Computed properties of CsKZnPb (Ama2)

CsKZnPb was built from CsKCdPb (Ama2; itself a constructed crystal) by replacing Cd by Zn.

VASP relaxed the cell in PBEsol, with PBE PAW potentials (K_sv, Zn, Cs_sv, Pb_d), a 450 eV cutoff, Gaussian smearing of 0.02 eV. That geometry also served for TASK (GPAW). A copy was also relaxed with the hybrid HSE06 (VASP) and the machine-learned potential PET-OMat-S.

Computing times, on virtual CPUs of a shared Intel Xeon server
Method | k-points | One run
PBEsol (VASP) | 4×4×4 | not given
TASK (GPAW) | 4×4×4 | 6.5 min on 4 CPUs
B1WC (VASP) | 2×2×2 | not given
HSE06 (VASP) | 3×3×3 | not given
PET-OMat-S | n/a | under 1 s on 1 CPU
One run is the wall time to compute the 8-atom cell from scratch, at fixed geometry with those k-points, plus any analysis of its bands, orbitals and charges, which differs between methods. Semilocal runs correct the energies, forces and stresses of HSE06 (VASP) for a coarse k-mesh, and a single run's time leaves them out.

Spin-orbit coupling is left out of the properties listed below, though the crystal holds Pb. TASK is a meta-GGA for band gaps, whose exchange depends strongly on the kinetic energy density, with LDA correlation. The HSE06 k-mesh is coarse, which can put its gap about 0.05 eV off.

data_CsKZnPb
_symmetry_space_group_name_H-M 'Ama2'
_symmetry_Int_Tables_number 40
_cell_length_a 6.747
_cell_length_b 8.232
_cell_length_c 11.413
_cell_angle_alpha 90
_cell_angle_beta 90
_cell_angle_gamma 90
loop_
_atom_site_label
_atom_site_fract_x
_atom_site_fract_y
_atom_site_fract_z
K1 0.25 0.346 0.1614
Zn1 0 0 0.316
Cs1 0.25 0.3381 0.4963
Pb1 0.75 0.2477 0.3358

Band gap (eV): PBEsol gives 0.37, HSE06 gives 0.52, TASK gives 1.20
Formation energy (eV/atom): PBEsol gives −0.097, HSE06 gives −0.150, PET-OMat-S gives −0.125
Volume per atom (Å³): PBEsol gives 39.62, HSE06 gives 42.35, PET-OMat-S gives 43.10
Bulk modulus (GPa): PBEsol gives 13, PET-OMat-S gives 10
Harmonic-mean electron mass (m_e): PBEsol gives 0.151, TASK gives 0.935
Harmonic-mean hole mass (m_e): PBEsol gives 1.22
Shear modulus (GPa): PBEsol gives 6, PET-OMat-S gives 5
Debye temperature from elasticity (K): PBEsol gives 106, PET-OMat-S gives 97
Highest TO phonon at Γ (cm⁻¹): PBEsol gives 206, PET-OMat-S gives 186

In PBEsol the gap is indirect; the valence edge is mainly Pb p.

At 0 K, PBEsol finds no imaginary vibration at the zone centre.